Relaxed surfaces of Mn2Cr2PtIr3 (Pmm2)

Miller indices refer to the conventional cell with roughly a = 4.3 Å, b = 2.7 Å, c = 9.4 Å. A slab's termination, or an adsorbate's site, needn't be the most stable one. Unless it was free, the lattice is the bulk crystal's, which may come from another functional.

A (001) slab (8 Cr, 12 Ir, 8 Mn and 4 Pt atoms), relaxed in r2SCAN with the first 16 atoms held:
32
Lattice="4.3452 0 0 0 5.508 0 0 0 31.2016" pbc="T T F"
Cr 2.173 0 11.796
Cr 2.173 2.754 11.796
Ir 0 1.377 12.485
Ir 0 4.131 12.485
Ir 2.173 1.377 14.095
Ir 2.173 4.131 14.095
Mn 0 0 14.761
Mn 0 2.754 14.761
Mn 2.173 0 16.441
Mn 2.173 2.754 16.441
Pt 0 1.377 17.128
Pt 0 4.131 17.128
Ir 2.173 1.377 18.796
Ir 2.173 4.131 18.796
Cr 0 0 19.499
Cr 0 2.754 19.499
Mn 2.173 0 7.202
Mn 2.173 2.754 7.202
Pt 0 1.377 7.819
Pt 0 4.131 7.819
Ir 2.173 1.377 9.532
Ir 2.173 4.131 9.532
Cr 0 0 10.212
Cr 0 2.754 10.212
Cr 2.173 0 21.085
Cr 2.173 2.754 21.085
Ir 0 1.377 21.735
Ir 0 4.131 21.735
Ir 2.173 1.377 23.346
Ir 2.173 4.131 23.346
Mn 0 0 24.031
Mn 0 2.754 24.031

A (100) slab (12 Cr, 18 Ir, 12 Mn and 6 Pt atoms), relaxed in r2SCAN with the first 16 atoms held:
48
Lattice="5.508 0 0 0 9.2807 0 0 0 25.1831" pbc="T T F"
Ir 1.377 0.807 11.505
Ir 4.131 0.807 11.505
Mn 0 3.153 11.505
Mn 2.754 3.153 11.505
Ir 1.377 5.509 11.505
Ir 4.131 5.509 11.505
Cr 0 7.789 11.505
Cr 2.754 7.789 11.505
Mn 0 1.473 13.678
Mn 2.754 1.473 13.678
Pt 1.377 3.84 13.678
Pt 4.131 3.84 13.678
Cr 0 6.212 13.678
Cr 2.754 6.212 13.678
Ir 1.377 8.478 13.678
Ir 4.131 8.478 13.678
Mn 0 3.316 7.045
Mn 2.754 3.316 7.045
Ir 1.377 0.961 7.231
Ir 4.131 0.961 7.231
Cr 0 7.95 7.154
Cr 2.754 7.95 7.154
Ir 1.377 5.723 7.275
Ir 4.131 5.723 7.275
Pt 1.377 3.828 9.309
Pt 4.131 3.828 9.309
Ir 1.377 8.503 9.32
Ir 4.131 8.503 9.32
Mn 0 1.499 9.352
Mn 2.754 1.499 9.352
Cr 0 6.227 9.376
Cr 2.754 6.227 9.376
Ir 1.377 5.497 15.826
Ir 4.131 5.497 15.826
Cr 0 7.797 15.82
Cr 2.754 7.797 15.82
Ir 1.377 0.82 15.852
Ir 4.131 0.82 15.852
Mn 0 3.15 15.88
Mn 2.754 3.15 15.88
Cr 0 6.175 17.942
Cr 2.754 6.175 17.942
Ir 1.377 8.437 17.945
Ir 4.131 8.437 17.945
Mn 0 1.471 18.07
Mn 2.754 1.471 18.07
Pt 1.377 3.83 18.05
Pt 4.131 3.83 18.05
